Relaxed structures from a DFT study of AlH3F adsorbed on Al-terminated RuAl(100)

They can include metastable forms and reference structures, such as a clean host or a free molecule. Learned potentials proposed many of the starting structures, and made any amorphous part.

A slab (Al49FH3Ru36), relaxed in rev-vdW-DF2 with the first 48 atoms held:
89
Lattice="10.7907 0 0 -4.1503 9.9606 0 0 0 25" pbc="T T F"
Al 0 0 6
Al 4.15 0.83 6
Al 8.3 1.66 6
Al 1.66 2.49 6
Al 5.81 3.32 6
Al -0.83 4.15 6
Al 3.32 4.98 6
Al 7.471 5.81 6
Al 0.83 6.64 6
Al 4.98 7.471 6
Al -1.66 8.3 6
Al 2.49 9.131 6
Ru 2.075 0.415 7.496
Ru 6.225 1.245 7.496
Ru -0.415 2.075 7.496
Ru 3.735 2.905 7.496
Ru 7.886 3.735 7.496
Ru 1.245 4.565 7.496
Ru 5.395 5.395 7.496
Ru -1.245 6.225 7.496
Ru 2.905 7.056 7.496
Ru 7.055 7.886 7.496
Ru 0.415 8.716 7.496
Ru 4.565 9.546 7.496
Al 0 0 8.993
Al 4.15 0.83 8.993
Al 8.3 1.66 8.993
Al 1.66 2.49 8.993
Al 5.81 3.32 8.993
Al -0.83 4.15 8.993
Al 3.32 4.98 8.993
Al 7.471 5.81 8.993
Al 0.83 6.64 8.993
Al 4.98 7.471 8.993
Al -1.66 8.3 8.993
Al 2.49 9.131 8.993
Ru 2.075 0.415 10.489
Ru 6.225 1.245 10.489
Ru -0.415 2.075 10.489
Ru 3.735 2.905 10.489
Ru 7.886 3.735 10.489
Ru 1.245 4.565 10.489
Ru 5.395 5.395 10.489
Ru -1.245 6.225 10.489
Ru 2.905 7.056 10.489
Ru 7.055 7.886 10.489
Ru 0.415 8.716 10.489
Ru 4.565 9.546 10.489
Al 4.152 0.838 11.964
Al 8.298 1.668 11.964
Al 1.666 2.496 11.965
Al 5.806 3.346 11.999
Al -0.832 4.151 11.967
Al 3.346 4.986 12.001
Al 7.445 5.805 12.001
Al 0.833 6.639 11.967
Al 4.985 7.443 12
Al -1.665 8.294 11.964
Al 2.49 9.125 11.964
Al 6.64 9.953 11.962
Ru 2.074 0.414 13.496
Ru 6.225 1.237 13.519
Ru -0.406 2.071 13.512
Ru 3.74 2.915 13.524
Ru 7.881 3.742 13.523
Ru 1.243 4.563 13.521
Ru -1.243 6.226 13.521
Ru 2.912 7.051 13.522
Ru 7.049 7.876 13.522
Ru 0.407 8.719 13.512
Ru 4.565 9.556 13.503
Ru 5.395 5.395 13.715
Al 4.139 0.838 14.778
Al 8.307 1.67 14.773
Al 1.677 2.486 14.784
Al -0.84 4.141 14.782
Al 0.84 6.647 14.78
Al -1.675 8.304 14.783
Al 2.49 9.119 14.777
Al -4.144 9.948 14.779
Al 5.832 3.222 14.895
Al 3.233 4.967 14.915
Al 7.555 5.832 14.915
Al 4.959 7.576 14.893
Al 5.383 5.453 16.337
H 5.048 7.133 16.644
F 5.744 3.663 16.724
H 3.69 5.127 16.661
H 7.072 5.804 16.66

A slab (Al49FH3Ru36), relaxed in rev-vdW-DF2 with the first 48 atoms held:
89
Lattice="10.7907 0 0 -4.1503 9.9606 0 0 0 25" pbc="T T F"
Al 0 0 6
Al 4.15 0.83 6
Al 8.3 1.66 6
Al 1.66 2.49 6
Al 5.81 3.32 6
Al -0.83 4.15 6
Al 3.32 4.98 6
Al 7.471 5.81 6
Al 0.83 6.64 6
Al 4.98 7.471 6
Al -1.66 8.3 6
Al 2.49 9.131 6
Ru 2.075 0.415 7.496
Ru 6.225 1.245 7.496
Ru -0.415 2.075 7.496
Ru 3.735 2.905 7.496
Ru 7.886 3.735 7.496
Ru 1.245 4.565 7.496
Ru 5.395 5.395 7.496
Ru -1.245 6.225 7.496
Ru 2.905 7.056 7.496
Ru 7.055 7.886 7.496
Ru 0.415 8.716 7.496
Ru 4.565 9.546 7.496
Al 0 0 8.993
Al 4.15 0.83 8.993
Al 8.3 1.66 8.993
Al 1.66 2.49 8.993
Al 5.81 3.32 8.993
Al -0.83 4.15 8.993
Al 3.32 4.98 8.993
Al 7.471 5.81 8.993
Al 0.83 6.64 8.993
Al 4.98 7.471 8.993
Al -1.66 8.3 8.993
Al 2.49 9.131 8.993
Ru 2.075 0.415 10.489
Ru 6.225 1.245 10.489
Ru -0.415 2.075 10.489
Ru 3.735 2.905 10.489
Ru 7.886 3.735 10.489
Ru 1.245 4.565 10.489
Ru 5.395 5.395 10.489
Ru -1.245 6.225 10.489
Ru 2.905 7.056 10.489
Ru 7.055 7.886 10.489
Ru 0.415 8.716 10.489
Ru 4.565 9.546 10.489
Al 0.005 0.006 11.964
Al 4.146 0.857 12
Al 8.298 1.662 11.967
Al 1.686 2.495 12.001
Al 5.785 3.314 12.001
Al -0.828 4.149 11.967
Al 3.325 4.955 11.999
Al 7.465 5.805 11.965
Al 0.833 6.632 11.964
Al 4.978 7.463 11.964
Al -1.659 8.307 11.962
Al 2.49 9.136 11.964
Ru 2.082 0.425 13.522
Ru 6.219 1.25 13.522
Ru -0.416 2.075 13.521
Ru 7.888 3.737 13.521
Ru 1.25 4.559 13.523
Ru 5.391 5.385 13.525
Ru -1.254 6.229 13.512
Ru 2.906 7.063 13.518
Ru 7.057 7.887 13.496
Ru 0.416 8.705 13.503
Ru 4.573 9.543 13.512
Ru 3.736 2.905 13.715
Al 8.291 1.653 14.779
Al -0.82 4.159 14.782
Al 7.454 5.815 14.784
Al 0.824 6.63 14.773
Al 4.992 7.463 14.778
Al -1.665 8.313 14.778
Al 2.491 9.142 14.777
Al -4.135 9.957 14.782
Al 4.172 0.725 14.893
Al 1.575 2.469 14.915
Al 5.898 3.333 14.914
Al 3.299 5.079 14.895
Al 3.747 2.85 16.337
H 4.084 1.169 16.645
H 2.057 2.497 16.661
H 5.44 3.171 16.66
F 3.386 4.639 16.724
